Relaxed structures: Cu(001) on HfN(001) (rock salt structure)

The metal film is strained to fit the substrate, and the learned potential PET-MAD placed it. DFT then relaxed the substrate's upper half and the film's two nearest planes, with the rest of the film rigid.

The substrate's slab alone (20 Hf and 20 N atoms), relaxed in r2SCAN+rVV10:
40
Lattice="3.1926 6.3852 0 -6.3852 3.1926 0 0 0 25.773" pbc="T T F"
N -1.596 1.596 5.5
N -4.789 4.788 5.5
N -1.596 4.788 5.5
N 1.596 4.788 5.5
N -1.596 7.981 5.5
Hf 0 0 5.663
Hf -3.192 3.192 5.663
Hf 0 3.192 5.663
Hf -3.192 6.385 5.663
Hf 0 6.385 5.663
N 0 0 7.816
Hf -1.596 1.596 7.816
N -3.193 3.193 7.816
N 0 3.193 7.816
Hf -4.789 4.789 7.816
Hf -1.596 4.789 7.816
Hf 1.596 4.789 7.816
N -3.193 6.385 7.816
N 0 6.385 7.816
Hf -1.596 7.981 7.816
Hf 0 0 10.057
N -1.596 1.596 10.102
Hf -3.193 3.192 10.057
Hf 0 3.192 10.057
N -4.789 4.789 10.102
N -1.596 4.789 10.102
N 1.596 4.789 10.102
Hf -3.193 6.385 10.057
Hf 0 6.385 10.057
N -1.596 7.981 10.102
Hf -1.596 1.596 12.237
Hf -4.789 4.788 12.237
Hf -1.596 4.788 12.237
Hf 1.596 4.788 12.237
Hf -1.596 7.981 12.237
N 0 0 12.389
N -3.192 3.192 12.389
N 0 3.192 12.389
N -3.192 6.385 12.389
N 0 6.385 12.389

The strained film alone (32 Cu atoms), relaxed in r2SCAN+rVV10:
32
Lattice="3.1926 6.3852 0 -6.3852 3.1926 0 0 0 25.773" pbc="T T F"
Cu -2.3 1.375 14.628
Cu 0.095 2.173 14.628
Cu -5.493 2.971 14.628
Cu -3.098 3.769 14.628
Cu -0.704 4.567 14.628
Cu 1.691 5.366 14.628
Cu -3.896 6.164 14.628
Cu -1.502 6.962 14.628
Cu -0.703 0.577 16.362
Cu -3.896 2.173 16.362
Cu -1.501 2.971 16.362
Cu 0.893 3.769 16.362
Cu -4.694 4.567 16.362
Cu -2.299 5.366 16.362
Cu 0.095 6.164 16.362
Cu -3.097 7.76 16.362
Cu -2.3 1.376 18.175
Cu 0.095 2.174 18.175
Cu -5.492 2.972 18.175
Cu -3.098 3.77 18.175
Cu -0.703 4.568 18.175
Cu 1.691 5.366 18.175
Cu -3.896 6.165 18.175
Cu -1.501 6.963 18.175
Cu -0.703 0.578 19.956
Cu -3.896 2.174 19.956
Cu -1.501 2.972 19.956
Cu 0.893 3.77 19.956
Cu -4.694 4.568 19.956
Cu -2.3 5.367 19.956
Cu 0.095 6.165 19.956
Cu -3.098 7.761 19.956
